Relaxed structures: Pmmn Cu3Sn(100) on F-43m BAs(110)

3 cells of Cu3Sn(100) on 5 of BAs(110), with [001] along [001]; the film is strained by +3.2% and +0.5% in the plane and −1.4% along its normal. The learned potential PET-MAD placed the film on the substrate, for up to three pairs of terminations. DFT then relaxed up to 6 Å on each side of the interface, with the rest of the substrate held and the rest of the film rigid, and the same atoms of each slab alone.

The strained slab of Pmmn Cu3Sn(100) alone (54 Cu and 18 Sn atoms), relaxed in r2SCAN+rVV10:
72
Lattice="0 4.7805 0 -16.9015 0 0 0 0 24" pbc="T T F"
Sn -12.473 0.69 6.503
Sn -6.637 0.687 6.504
Sn -1.107 0.723 6.521
Cu -15.238 0.925 6.849
Cu -3.873 0.919 6.849
Cu -11.294 3.044 6.814
Cu -7.817 3.04 6.814
Cu -16.672 3.099 6.822
Cu -13.846 3.093 6.806
Cu -5.261 3.092 6.806
Cu -2.447 3.101 6.822
Cu -9.557 1.184 6.921
Sn -9.556 3.874 8.667
Cu -11.106 1.525 8.839
Cu -8.005 1.523 8.838
Cu -13.733 1.56 8.849
Cu -5.378 1.559 8.849
Cu -16.688 1.561 8.859
Cu -2.424 1.561 8.859
Sn -15.215 3.941 8.878
Cu -12.415 3.877 8.876
Cu -6.697 3.874 8.875
Sn -3.898 3.941 8.883
Cu -1.106 3.867 8.865
Cu -9.557 0.914 10.862
Cu -15.185 0.995 10.926
Cu -3.926 0.999 10.927
Cu -10.963 3.087 10.899
Cu -8.149 3.085 10.898
Sn -12.365 0.705 11.003
Sn -6.748 0.703 11.003
Sn -1.105 0.691 11.007
Cu -16.678 3.072 10.957
Cu -13.693 3.081 10.953
Cu -5.423 3.079 10.954
Cu -2.43 3.073 10.958
Sn -15.189 3.972 13.005
Sn -9.555 3.972 13.005
Sn -3.921 3.972 13.005
Cu -16.571 1.601 13.063
Cu -13.811 1.603 13.063
Cu -10.937 1.601 13.063
Cu -8.178 1.603 13.063
Cu -5.303 1.601 13.063
Cu -2.544 1.603 13.063
Cu -12.372 3.765 13.09
Cu -6.738 3.765 13.09
Cu -1.104 3.765 13.09
Cu -15.194 0.818 15.122
Cu -9.56 0.818 15.122
Cu -3.926 0.818 15.122
Cu -16.523 3.138 15.145
Cu -13.859 3.141 15.146
Cu -10.889 3.138 15.145
Cu -8.225 3.141 15.146
Cu -5.255 3.138 15.145
Cu -2.591 3.141 15.146
Sn -12.375 0.773 15.184
Sn -6.742 0.773 15.184
Sn -1.108 0.773 15.184
Cu -12.371 3.685 17.13
Cu -6.737 3.685 17.13
Cu -1.103 3.685 17.13
Cu -16.48 1.597 17.178
Cu -13.901 1.602 17.176
Cu -10.846 1.597 17.178
Cu -8.267 1.602 17.176
Cu -5.212 1.597 17.178
Cu -2.633 1.602 17.176
Sn -15.194 3.975 17.49
Sn -9.56 3.975 17.49
Sn -3.926 3.975 17.49
